Relaxed point defects in Li4Sc2O5 (R3m)

Each is one defect in a periodic cell, named by the atoms that it adds and removes. Nearby atoms may have rearranged, and its site needn't be the most stable one. Unless it was free, the lattice is the bulk crystal's, which may come from another functional.

O in place of one Li atom (Li35O46Sc18, charge -1), relaxed in r2SCAN:
99
Lattice="-4.7254 -8.1847 0 4.7254 -8.1847 0 1.5751 -4.547 13.0677" pbc="T T T"
Li -0.001 -10.914 0.032
Li -1.607 -8.12 0.018
Li 1.606 -8.121 0.019
Li -3.114 -5.52 0.017
Li 3.111 -5.515 0.019
Li -1.508 -2.742 0.022
Li 1.508 -2.743 0.023
Li 0.001 -5.459 0.059
O -0.001 -12.739 0.927
O -1.582 -10.002 0.928
O 1.581 -10.002 0.927
O 0 -7.269 1
O -1.567 -4.552 1
O 1.567 -4.552 1.001
O -3.034 -7.211 1.076
O 3.034 -7.21 1.075
O -0.001 -1.95 1.068
Sc 0.001 -14.578 2.142
Sc -3.173 -9.081 2.142
Sc 3.171 -9.081 2.142
Sc -1.584 -11.828 2.223
Sc 1.583 -11.829 2.222
Sc 0 -9.087 2.22
Sc -1.579 -6.368 2.298
Sc 1.577 -6.37 2.3
Sc -0.001 -3.63 2.3
O -0.001 -16.373 3.141
O -1.544 -13.624 3.199
O 1.543 -13.623 3.197
O -3.117 -10.896 3.198
O 0 -10.915 3.162
O 3.114 -10.896 3.199
O -1.572 -8.224 3.195
O 1.571 -8.225 3.2
O -0.001 -5.457 3.261
Li -0.015 -16.381 5.035
Li -1.559 -13.634 5.072
Li 1.556 -13.62 5.068
Li -3.134 -10.906 5.072
Li 0.007 -10.911 5.064
Li 3.126 -10.898 5.078
Li -1.564 -8.216 5.068
Li 1.577 -8.216 5.079
Li 0.001 -5.459 5.112
O 1.573 -15.463 6.063
O 0.006 -12.725 6.082
O 3.139 -12.727 6.083
O -1.565 -10.004 6.082
O 1.572 -10.006 6.103
O 4.715 -10 6.075
O 0 -7.29 6.083
O 3.149 -7.288 6.075
O 1.576 -4.548 6.079
Sc 1.573 -17.271 7.313
Sc 0.006 -14.557 7.313
Sc 3.141 -14.557 7.316
Sc -1.575 -11.821 7.333
Sc 4.722 -11.819 7.328
Sc 1.576 -6.37 7.327
Sc 1.575 -11.823 7.356
Sc -0.002 -9.093 7.357
Sc 3.151 -9.093 7.352
O -1.56 -13.654 8.248
O -3.153 -10.895 8.248
O -0.016 -5.467 8.247
O 0.006 -16.367 8.289
O 1.572 -13.652 8.291
O -0.007 -10.917 8.301
O 3.155 -10.915 8.299
O -1.586 -8.183 8.292
O 1.576 -8.18 8.3
Li 1.574 -18.962 10.13
Li -1.463 -13.714 10.132
Li 4.615 -13.711 10.132
Li 0.026 -16.354 10.231
Li 3.126 -16.356 10.233
Li 1.575 -13.67 10.232
Li -0.026 -10.926 10.232
Li 3.184 -10.928 10.232
Li 1.576 -8.129 10.238
O 1.577 -4.543 10.576
O 1.576 -15.459 11.229
O -0.006 -12.736 11.199
O 3.161 -12.736 11.2
O -1.581 -10.005 11.198
O 1.576 -10.005 11.232
O 4.733 -10.005 11.199
O 0.003 -7.263 11.206
O 3.149 -7.263 11.206
Li -1.649 -11.864 11.56
Li 4.806 -11.864 11.571
Li 1.578 -11.827 11.57
Li -0.001 -9.089 11.572
Li 3.153 -9.089 11.569
Li 1.576 -6.258 11.604
Li 1.576 -17.284 11.671
Li -0.007 -14.543 11.675
Li 3.159 -14.543 11.674
O 1.58 -4.526 12.105

O in place of one Li atom (Li35O46Sc18, charge -3), loosely relaxed in r2SCAN:
99
Lattice="-4.7254 -8.1847 0 4.7254 -8.1847 0 1.5751 -4.547 13.0677" pbc="T T T"
Li 0 -10.911 0.021
Li 0.001 -5.457 0.082
O -0.002 -16.366 0.43
O -0.001 -12.715 0.843
O -1.562 -10.011 0.844
O 1.561 -10.01 0.846
O -2.763 -7.05 0.933
O 2.762 -7.053 0.935
O -0.002 -2.265 0.936
O 0.001 -7.251 1.075
O -1.553 -4.559 1.073
O 1.552 -4.561 1.073
Sc -0.001 -14.672 1.793
Sc -3.257 -9.03 1.802
Sc 3.255 -9.032 1.804
Sc -1.593 -11.831 2.218
Sc 1.593 -11.831 2.22
Sc 0 -9.073 2.219
Sc -1.579 -6.367 2.365
Sc 1.576 -6.368 2.367
Sc -0.002 -3.634 2.369
O -0.002 -16.367 3.032
O -1.493 -13.638 3.153
O 1.491 -13.638 3.154
O -0.001 -10.911 3.164
O -3.105 -10.843 3.154
O 3.104 -10.845 3.163
O -1.613 -8.257 3.156
O 1.611 -8.257 3.164
O -0.001 -5.457 3.353
Li -0.02 -16.382 4.898
Li -1.498 -13.654 5.001
Li 1.51 -13.632 5.008
Li 0.012 -10.909 5.037
Li -3.121 -10.846 5.002
Li 3.115 -10.846 5.022
Li -1.597 -8.246 5.009
Li 1.618 -8.25 5.022
Li -0.005 -5.46 5.146
O 1.575 -15.462 6.062
O 0.012 -12.722 6.083
O 3.132 -12.724 6.092
O -1.559 -10 6.081
O 1.573 -10.006 6.126
O 4.712 -9.996 6.074
O 0 -7.298 6.092
O 3.153 -7.294 6.075
O 1.58 -4.546 6.074
Sc 1.571 -17.271 7.304
Sc 0.006 -14.559 7.305
Sc 3.141 -14.555 7.313
Sc -1.584 -11.826 7.316
Sc 4.73 -11.82 7.312
Sc 1.579 -6.363 7.311
Sc 1.578 -11.824 7.369
Sc -0.001 -9.091 7.369
Sc 3.155 -9.093 7.361
O -1.555 -13.657 8.233
O -3.153 -10.89 8.232
O -0.016 -5.468 8.229
O 0.01 -16.366 8.29
O 1.57 -13.657 8.292
O -0.021 -10.927 8.305
O 3.172 -10.922 8.306
O -1.591 -8.182 8.291
O 1.579 -8.164 8.306
Li 1.574 -19.116 10.197
Li -1.592 -13.634 10.199
Li 4.745 -13.632 10.195
Li 0.107 -16.312 10.263
Li 3.04 -16.316 10.262
Li 1.571 -13.765 10.263
Li -0.368 -11.125 10.255
Li 3.518 -11.124 10.255
Li 1.576 -7.755 10.252
O 1.577 -4.545 10.753
O 1.575 -15.461 11.219
O -0.016 -12.75 11.193
O 3.168 -12.75 11.191
Li 1.576 -11.778 11.248
O -1.599 -10.009 11.193
O 4.75 -10.01 11.192
Li 0.041 -9.113 11.247
Li 3.111 -9.114 11.248
O -0.006 -7.251 11.193
O 3.157 -7.251 11.194
O 1.575 -10.007 11.287
Li 1.575 -17.336 11.765
Li -0.05 -14.522 11.761
Li 3.201 -14.522 11.755
Li -1.902 -12.007 11.968
Li 5.053 -12.009 11.969
Li 1.575 -5.982 11.975
Li 0.176 -12.506 13.033
Li 2.975 -12.509 13.032
Li -1.288 -9.964 13.032
Li 4.437 -9.967 13.032
Li 0.107 -7.538 13.033
Li 3.039 -7.54 13.035

O in place of one Li atom (Li35O46Sc18, charge -2, atomic moments summing to 0.9 μB), loosely relaxed in r2SCAN:
99
Lattice="-4.7254 -8.1847 0 4.7254 -8.1847 0 1.5751 -4.547 13.0677" pbc="T T T"
Li 0.001 -10.905 0.016
Li 0.001 -5.43 0.055
O -0.01 -0.428 0.364
O -0.001 -12.699 0.905
O -1.57 -10.006 0.872
O 1.57 -10.006 0.874
O 0.001 -7.242 1.031
O -2.941 -7.07 0.958
O 2.939 -7.067 0.961
O 0.002 -2.31 0.994
O -1.57 -4.569 1.07
O 1.57 -4.57 1.07
Sc -3.237 -9.059 1.892
Sc 3.234 -9.059 1.897
Sc -0.001 -14.555 2.048
Sc -1.594 -11.8 2.226
Sc 1.593 -11.801 2.226
Sc 0 -9.068 2.21
Sc -1.591 -6.364 2.312
Sc 1.588 -6.365 2.315
Sc -0.002 -3.67 2.42
O -0.001 -16.361 3.046
O -1.621 -8.242 3.126
O 1.619 -8.242 3.134
O -1.51 -13.617 3.188
O 1.509 -13.617 3.186
O 0 -10.889 3.167
O -3.115 -10.848 3.179
O 3.111 -10.848 3.183
O -0.002 -5.502 3.324
Li -0.021 -16.399 4.943
Li -1.538 -13.639 5.048
Li 1.541 -13.619 5.05
Li -3.117 -10.86 5.039
Li -1.597 -8.238 5.009
Li 1.613 -8.24 5.023
Li 0.011 -10.912 5.054
Li 3.109 -10.859 5.054
Li -0.002 -5.488 5.142
O 1.576 -15.465 6.052
O 0.011 -12.723 6.077
O 3.131 -12.729 6.076
O -1.561 -10.004 6.069
O 1.573 -10.01 6.11
O 4.712 -9.999 6.063
O -0.001 -7.302 6.075
O 3.149 -7.296 6.064
O 1.581 -4.552 6.064
Sc 1.572 -17.272 7.303
Sc 0.004 -14.56 7.296
Sc 3.142 -14.559 7.309
Sc -1.58 -11.827 7.323
Sc 4.728 -11.824 7.306
Sc 1.578 -6.373 7.317
Sc 1.576 -11.827 7.368
Sc -0.002 -9.093 7.356
Sc 3.154 -9.094 7.355
O -1.556 -13.661 8.229
O -3.155 -10.893 8.225
O -0.016 -5.471 8.224
O 0.01 -16.365 8.286
O 1.571 -13.662 8.289
O -0.017 -10.924 8.301
O 3.17 -10.924 8.299
O -1.589 -8.183 8.287
O 1.577 -8.176 8.298
Li 1.575 -19.092 10.159
Li 0.078 -16.291 10.236
Li 3.071 -16.296 10.236
Li 1.571 -13.731 10.247
Li -1.587 -13.62 10.155
Li 4.742 -13.618 10.152
Li -0.269 -11.051 10.239
Li 3.43 -11.058 10.234
Li 1.575 -7.914 10.248
O 1.578 -4.509 10.738
O 1.575 -15.444 11.217
O -0.025 -12.721 11.205
O 3.179 -12.722 11.204
O -1.596 -10.009 11.208
O 1.573 -9.979 11.247
O 4.748 -10.01 11.207
O 0.005 -7.247 11.195
O 3.146 -7.247 11.196
Li 1.579 -11.769 11.332
Li 0.014 -9.103 11.337
Li 3.136 -9.107 11.332
Li 1.575 -17.307 11.688
Li -0.052 -14.508 11.725
Li 3.204 -14.508 11.719
Li -1.815 -11.954 11.806
Li 4.971 -11.959 11.811
Li 1.576 -6.057 11.77
Li 0.109 -12.525 13.044
Li 3.044 -12.528 13.044
Li 0.093 -7.493 13.042
Li 3.057 -7.498 13.042
Li -1.413 -9.957 13.066
Li 4.561 -9.958 13.065

O in place of one Li atom (Li35O46Sc18, charge +2, atomic moments summing to 0.9 μB), loosely relaxed in r2SCAN:
99
Lattice="-4.7254 -8.1847 0 4.7254 -8.1847 0 1.5751 -4.547 13.0677" pbc="T T T"
Li 1.574 -8.133 0.026
Li -0.005 -5.508 0.046
Li 3.158 -5.506 0.047
Li -0.005 -10.894 0.076
Li 3.159 -10.89 0.077
Li -4.598 -8.137 0.115
Li -1.7 -8.136 0.114
Li 1.577 -2.793 0.063
O -0.003 -12.748 0.922
O -1.594 -9.995 0.914
O 1.576 -9.994 0.905
O -0.029 -7.288 0.926
O 3.181 -7.289 0.927
O -1.571 -4.563 0.921
O 1.577 -4.575 0.938
O 0.022 -1.809 0.916
O -3.151 -7.277 1.1
Sc -1.571 -11.838 2.216
Sc 1.576 -11.831 2.182
Sc 0.002 -9.09 2.207
Sc 3.149 -9.092 2.208
Sc 1.574 -6.363 2.227
Sc -0.003 -3.654 2.212
Sc 0.009 -14.551 2.28
Sc -3.148 -9.101 2.296
Sc -1.581 -6.369 2.279
O -3.151 -10.944 3.149
O 0.001 -10.918 3.116
O 3.152 -10.918 3.117
O 1.577 -8.188 3.126
O -0.023 -16.389 3.179
O -1.59 -13.641 3.154
O 1.577 -13.609 3.172
O -1.551 -8.204 3.177
O 0.015 -5.454 3.153
Li 0.003 -10.903 5.048
Li 1.583 -8.182 5.047
Li -0.016 -16.372 5.076
Li -1.581 -13.617 5.063
Li 1.566 -13.591 5.063
Li -3.151 -10.913 5.067
Li 3.15 -10.9 5.051
Li -1.563 -8.194 5.067
Li 0.019 -5.418 5.056
O 1.575 -15.445 6.034
O 3.152 -12.707 6.044
O 0.004 -7.261 6.034
O 3.149 -7.263 6.044
O 0.003 -12.711 6.055
O -1.576 -9.986 6.058
O 1.572 -9.988 6.056
O 4.73 -9.99 6.061
O 1.573 -4.526 6.057
Sc 3.152 -14.531 7.239
Sc 1.574 -17.253 7.305
Sc 0.004 -14.54 7.28
Sc -1.571 -11.806 7.306
Sc 1.575 -11.797 7.313
Sc 4.725 -11.798 7.315
Sc 0.003 -9.071 7.302
Sc 3.15 -9.073 7.307
Sc 1.573 -6.355 7.283
O -0.002 -16.344 8.283
O -1.574 -13.638 8.254
O 1.585 -13.633 8.264
O -3.141 -10.892 8.288
O -0.005 -10.892 8.288
O 3.149 -10.893 8.282
O 1.576 -8.16 8.284
O -1.574 -8.14 8.272
O -0.008 -5.45 8.266
Li -1.57 -13.989 10.028
Li 1.626 -18.854 10.119
Li 3.15 -16.219 10.13
Li 1.832 -13.858 10.061
Li 4.467 -13.857 10.063
Li 3.158 -10.93 10.143
Li -0.047 -10.658 10.117
Li -0.018 -16.421 10.164
Li 1.596 -8.236 10.164
O 1.577 -15.396 11.237
O -0.346 -12.752 11.221
O 3.152 -12.773 11.18
O -2.791 -12.746 11.222
O 1.52 -10.046 11.217
O 4.783 -10.048 11.216
O -1.573 -9.718 11.167
O 3.153 -7.347 11.213
O 0.001 -7.208 11.239
O -1.566 -12.002 11.519
Li 1.562 -11.841 11.534
Li 4.742 -11.842 11.547
Li 3.152 -9.163 11.624
Li 1.503 -17.189 11.731
Li -0.042 -14.645 11.71
Li 0.075 -9.003 11.735
Li 1.623 -6.459 11.708
Li 3.151 -14.545 11.808
Li -1.574 -10.153 13.059

O in place of one Sc atom (Li36O46Sc17, charge +1), loosely relaxed in r2SCAN:
99
Lattice="-4.7254 -8.1847 0 4.7254 -8.1847 0 1.5751 -4.547 13.0677" pbc="T T T"
Li 1.551 -13.596 0.045
Li -0.005 -10.898 0.029
Li 3.139 -10.901 0.029
Li -1.55 -8.219 0.043
Li 1.564 -8.191 0.034
Li 4.689 -8.2 0.048
Li 0.029 -5.429 0.001
Li 3.122 -5.439 0.007
Li 1.566 -2.753 0.017
O -0.014 -12.72 0.945
O -1.58 -10.003 0.948
O -3.167 -7.274 0.911
O 0.005 -7.272 0.924
O 3.137 -7.269 0.946
O -1.58 -4.526 0.926
O 1.566 -9.997 0.958
O 1.568 -4.543 0.956
O -0.012 -1.817 0.951
Sc -0.015 -14.543 2.223
Sc -1.585 -11.814 2.218
Sc 1.565 -11.809 2.239
Sc -3.161 -9.095 2.226
Sc -0.005 -9.092 2.243
Sc 3.141 -9.088 2.223
Sc -1.58 -6.355 2.158
Sc 1.57 -6.358 2.23
Sc -0.006 -3.627 2.234
O 1.58 -13.646 3.131
O -1.587 -8.156 3.118
O -0.025 -5.46 3.139
O -0.01 -16.362 3.162
O -1.581 -13.629 3.172
O -3.154 -10.91 3.17
O -0.014 -10.914 3.174
O 3.141 -10.903 3.174
O 1.571 -8.179 3.172
Li 1.596 -13.694 5.03
Li -1.581 -8.099 4.997
Li -0.029 -5.509 5.034
Li -0.043 -16.338 5.059
Li -1.579 -13.502 5.143
Li -3.012 -10.99 5.121
Li -0.152 -10.995 5.124
Li 3.148 -10.9 5.063
Li 1.612 -8.153 5.064
O -1.579 -9.783 5.919
O 0.154 -12.833 5.994
O 1.414 -4.648 5.995
O 1.591 -15.451 6.058
O 3.147 -12.734 6.077
O 1.525 -10.043 6.102
O 4.768 -10.043 6.102
O -0.024 -7.266 6.059
O 3.146 -7.286 6.084
Sc 1.628 -17.213 7.151
Sc 1.553 -11.889 7.204
Sc 4.743 -11.888 7.205
Sc -0.061 -9.028 7.15
Sc -0.014 -14.503 7.293
Sc 1.582 -6.32 7.294
Sc 3.147 -14.539 7.381
Sc 3.147 -9.11 7.377
O -1.577 -11.617 7.858
O 0.047 -16.404 8.24
O 3.147 -10.966 8.241
O 1.521 -8.22 8.24
O 1.567 -13.616 8.297
O -2.74 -11 8.336
O -0.417 -11 8.339
O -1.579 -8.189 8.263
O 0.001 -5.431 8.297
O -1.579 -13.825 8.415
Li 0.049 -16.324 10.125
Li 3.143 -10.984 10.13
Li 1.512 -8.143 10.129
Li 3.15 -16.365 10.166
Li -1.582 -13.568 10.245
Li 1.561 -13.616 10.187
Li 4.728 -13.62 10.186
Li 1.649 -19.115 10.317
Li -0.082 -10.926 10.32
O 1.569 -15.448 11.2
O -0.015 -12.715 11.236
O 3.143 -12.728 11.209
O -1.583 -10.005 11.247
O 1.547 -10.011 11.165
O 4.741 -10.014 11.166
O -0.008 -7.264 11.201
O 3.142 -7.274 11.19
O 1.576 -4.53 11.237
Li 3.145 -9.111 11.461
Li 1.564 -17.262 11.611
Li -0.012 -14.556 11.592
Li 3.142 -14.554 11.586
Li 1.574 -11.824 11.631
Li 4.709 -11.826 11.618
Li -0.007 -9.079 11.631
Li 1.57 -6.369 11.596
Li -1.582 -11.833 11.774

O in place of one Sc atom (Li36O46Sc17, charge -1), loosely relaxed in r2SCAN:
99
Lattice="-4.7254 -8.1847 0 4.7254 -8.1847 0 1.5751 -4.547 13.0677" pbc="T T T"
Li -4.692 -8.169 0.013
Li 1.574 -8.151 0.001
Li -1.545 -2.745 0.001
Li -1.586 -13.475 0.106
Li -3.009 -11.007 0.106
Li -0.174 -11.011 0.084
O 0.167 -12.822 0.794
O -1.573 -9.814 0.795
O 1.397 -4.648 0.83
O 1.537 -10.022 0.884
O -3.129 -7.261 0.912
O -0.041 -7.281 0.895
O 3.141 -7.265 0.88
O -1.603 -4.573 0.898
O 0.002 -1.829 0.882
Sc 1.575 -11.884 2.035
Sc -0.055 -9.056 2.036
Sc -0.02 -14.5 2.146
Sc -3.114 -9.134 2.146
Sc 3.149 -9.09 2.199
Sc -1.59 -6.375 2.22
Sc 1.601 -6.298 2.171
Sc 0.069 -3.65 2.169
O 0.003 -16.369 3.091
O 1.569 -13.613 3.142
O 3.097 -10.931 3.082
O -1.556 -8.201 3.144
O 1.528 -8.219 3.082
O -0.013 -5.464 3.155
O -1.561 -13.891 3.25
O -1.237 -11.627 3.307
O -0.038 -10.929 3.251
O -3.36 -10.777 3.251
Li 0.012 -16.365 4.999
Li -1.557 -13.55 5.048
Li 1.565 -13.628 5.041
Li -3.053 -10.951 5.045
Li 3.163 -10.929 5.001
Li -1.569 -8.2 5.043
Li 1.565 -8.168 5.003
Li 0.019 -5.446 5.044
Li -0.058 -10.946 5.146
O 1.575 -15.46 6.058
O 0.007 -12.726 6.095
O 3.156 -12.729 6.061
O -1.566 -10.002 6.095
O 1.57 -10.007 6.068
O 4.72 -9.996 6.086
O 0.005 -7.272 6.062
O 3.155 -7.282 6.086
O 1.586 -4.542 6.089
Sc 1.573 -17.274 7.317
Sc 0.002 -14.553 7.318
Sc 3.156 -14.546 7.313
Sc 1.586 -11.819 7.326
Sc 4.728 -11.814 7.314
Sc 0.006 -9.084 7.327
Sc 3.154 -9.09 7.312
Sc 1.581 -6.366 7.315
Sc -1.578 -11.822 7.367
O 0.004 -16.367 8.29
O -1.572 -13.65 8.287
O 1.584 -13.645 8.273
O -3.157 -10.906 8.288
O 0.01 -10.907 8.273
O 3.156 -10.913 8.281
O -1.576 -8.175 8.273
O 1.578 -8.179 8.282
O 0.001 -5.455 8.275
Li 1.526 -19.053 10.191
Li -0.002 -16.359 10.245
Li 3.11 -16.342 10.185
Li -1.574 -13.694 10.191
Li 1.572 -13.674 10.184
Li 4.721 -13.635 10.225
Li 0.013 -10.898 10.162
Li 3.175 -10.886 10.194
Li 1.604 -8.16 10.194
O -0.007 -12.72 11.124
O -1.568 -10.015 11.124
O 1.552 -15.472 11.22
O 3.154 -12.737 11.202
O 1.553 -10.016 11.15
O 4.719 -9.983 11.232
O -0.003 -7.267 11.202
O 3.164 -7.29 11.231
O 1.562 -4.555 11.197
Li -1.592 -11.834 11.479
Li 1.573 -11.839 11.54
Li -0.014 -9.09 11.533
Li 1.613 -17.306 11.683
Li 3.114 -14.576 11.692
Li -0.004 -14.511 11.678
Li 4.728 -11.797 11.689
Li 3.103 -9.124 11.683
Li 1.601 -6.384 11.688
Li -0.051 -12.65 13.019
Li -1.526 -10.087 13.019
Li 1.503 -10.043 13.049

O in place of one Sc atom (Li36O46Sc17, charge -3), loosely relaxed in r2SCAN:
99
Lattice="-4.7254 -8.1847 0 4.7254 -8.1847 0 1.5751 -4.547 13.0677" pbc="T T T"
Li -4.675 -8.155 0.02
Li 1.525 -8.16 0.025
Li -1.58 -2.78 0.027
Li -1.58 -13.493 0.079
Li -3.021 -10.991 0.084
Li -0.204 -11.026 0.135
O 0.163 -12.867 0.735
O -1.616 -9.79 0.733
O 3.15 -7.264 0.841
O 1.415 -4.636 0.77
O 0.005 -1.819 0.842
O 1.547 -10.013 0.875
O -3.116 -7.251 0.889
O -0.045 -7.278 0.89
O -1.602 -4.578 0.889
Sc -0.044 -14.464 2.148
Sc 1.501 -11.828 2.142
Sc -3.101 -9.168 2.148
Sc -0.047 -9.146 2.142
Sc 3.159 -9.084 2.174
Sc -1.584 -6.363 2.173
Sc 1.619 -6.277 2.162
Sc 0.096 -3.637 2.163
O -0.41 -11.146 2.771
O 0.012 -16.358 3.076
O 3.193 -10.923 3.06
O 1.586 -8.137 3.062
O -1.576 -13.861 3.216
O 1.573 -13.618 3.162
O -3.345 -10.796 3.217
O -1.562 -8.189 3.161
O -0.012 -5.459 3.155
O 0.666 -10.519 3.599
Li 3.099 -10.941 4.95
Li 1.525 -8.219 4.949
Li -0.017 -16.382 4.961
Li -1.611 -13.654 5.007
Li 1.535 -13.65 5.022
Li -3.177 -10.941 5.007
Li -1.6 -8.219 5.022
Li -0.008 -5.465 5.012
Li -0.221 -11.043 5.077
O 1.549 -15.478 6.07
O -0.042 -12.75 6.091
O 3.121 -12.747 6.068
O -1.609 -10.035 6.09
O 1.579 -10.005 6.145
O 4.695 -10.017 6.099
O -0.024 -7.298 6.069
O 3.127 -7.3 6.098
O 1.548 -4.566 6.089
Sc 1.545 -17.293 7.325
Sc -0.028 -14.572 7.326
Sc 3.127 -14.565 7.319
Sc 1.557 -11.827 7.325
Sc 4.695 -11.842 7.32
Sc -0.013 -9.109 7.326
Sc 3.125 -9.108 7.335
Sc 1.547 -6.385 7.32
Sc -1.618 -11.848 7.365
O -0.014 -16.381 8.294
O -1.605 -13.671 8.288
O 1.555 -13.661 8.269
O -3.19 -10.928 8.287
O -0.028 -10.932 8.269
O 3.135 -10.94 8.292
O -1.6 -8.196 8.27
O 1.545 -8.189 8.293
O -0.03 -5.478 8.277
Li 1.513 -19.081 10.234
Li 3.095 -16.358 10.227
Li -1.592 -13.702 10.234
Li 1.557 -13.693 10.227
Li -0.006 -10.916 10.189
Li 3.177 -10.905 10.237
Li 1.594 -8.164 10.238
Li -0.01 -16.375 10.298
Li 4.705 -13.653 10.279
O -0.012 -12.718 11.106
O -1.569 -10.02 11.107
O 1.547 -10.019 11.134
O 1.541 -15.479 11.222
O 3.14 -12.746 11.205
O 4.711 -9.998 11.207
O -0.018 -7.275 11.205
O 3.148 -7.29 11.208
O 1.559 -4.556 11.192
Li -1.59 -11.828 11.52
Li 1.566 -11.832 11.547
Li -0.016 -9.093 11.548
Li 1.613 -17.311 11.708
Li 3.098 -14.578 11.731
Li -0.012 -14.498 11.706
Li 4.716 -11.804 11.725
Li 3.098 -9.121 11.697
Li 1.586 -6.38 11.727
Li -0.023 -12.645 13.033
Li -1.512 -10.062 13.035
Li 1.503 -10.043 13.053

O in place of one Sc atom (Li36O46Sc17, charge -5), loosely relaxed in r2SCAN:
99
Lattice="-4.7254 -8.1847 0 4.7254 -8.1847 0 1.5751 -4.547 13.0677" pbc="T T T"
Li 0.025 -16.222 0.058
Li 1.55 -13.589 0.058
Li -1.519 -13.467 0.133
Li -3.011 -10.969 0.089
Li -0.102 -11.014 0.123
Li 3.037 -10.966 0.071
O -1.596 -9.833 0.72
O -0.013 -7.257 0.68
O 1.429 -4.57 0.716
O 1.524 -9.978 0.799
O -3.095 -7.247 0.758
O 3.13 -7.231 0.778
O -1.528 -4.562 0.751
O -0.024 -1.774 0.829
O 0.122 -12.751 0.955
Sc -0.054 -9.065 1.987
Sc -1.557 -6.341 1.971
Sc 1.557 -6.289 2.019
Sc -3.13 -9.1 2.136
Sc 3.145 -9.027 2.123
Sc 0.035 -3.61 2.126
Sc -0.093 -14.267 2.492
Sc 1.286 -11.809 2.542
O 1.549 -8.14 2.908
O -1.582 -8.143 3.039
O -0.015 -5.421 3.04
O 0.004 -16.311 3.096
O 1.888 -13.763 3.138
O 3.116 -10.862 3.109
O -3.364 -10.763 3.182
O 2.855 -5.916 3.303
O 0.291 -10.285 3.43
O -0.005 -12.695 3.853
Li 1.215 -9.03 4.5
Li -0.368 -11.19 4.82
Li -1.403 -13.482 4.912
Li 1.384 -13.491 4.92
Li -1.632 -8.127 4.914
Li 0.067 -5.545 4.89
Li -0.039 -16.323 5.003
Li 3.206 -10.961 5.008
Li -3.181 -10.928 4.996
O -0.066 -7.289 6.03
O 1.544 -15.486 6.106
O 3.132 -12.712 6.094
O -1.617 -10.053 6.095
O 1.622 -10.037 6.131
O 4.717 -10.02 6.095
O 1.576 -4.533 6.091
O 3.252 -7.274 6.19
O -0.026 -12.748 6.369
Sc 1.584 -6.391 7.209
Sc 1.564 -17.29 7.328
Sc 3.142 -14.553 7.274
Sc 4.714 -11.848 7.334
Sc -0.007 -9.1 7.253
Sc 3.144 -9.093 7.319
Sc -0.013 -14.556 7.429
Sc -1.587 -11.844 7.419
Sc 1.564 -11.819 7.375
O 1.546 -8.179 8.242
O 0.006 -5.491 8.248
O 0.01 -16.414 8.347
O -1.652 -13.681 8.343
O 1.627 -13.663 8.332
O -3.187 -10.917 8.323
O -0.014 -10.862 8.312
O 3.17 -10.918 8.315
O -1.572 -8.194 8.257
Li 1.54 -19.093 10.25
Li 3.17 -16.333 10.206
Li 1.591 -13.644 10.239
Li 4.73 -13.632 10.248
Li -0.004 -10.867 10.216
Li 3.172 -10.879 10.233
Li 1.57 -8.137 10.215
Li -0.028 -16.356 10.283
Li -1.63 -13.652 10.269
O -0.008 -12.701 11.093
O 1.565 -9.984 11.097
O 1.556 -15.455 11.203
O 3.156 -12.716 11.158
O -1.577 -9.976 11.152
O 4.732 -9.96 11.224
O -0.018 -7.252 11.195
O 3.144 -7.255 11.205
O 1.564 -4.517 11.204
Li 1.603 -17.261 11.608
Li -1.575 -11.779 11.64
Li 1.575 -11.802 11.603
Li 0.001 -14.501 11.685
Li 3.112 -14.548 11.717
Li 4.718 -11.764 11.735
Li -0.007 -9.07 11.655
Li 3.12 -9.082 11.705
Li 1.564 -6.35 11.787
Li -0.03 -12.678 12.98
Li 3.147 -12.709 13.037
Li 1.543 -9.981 12.984
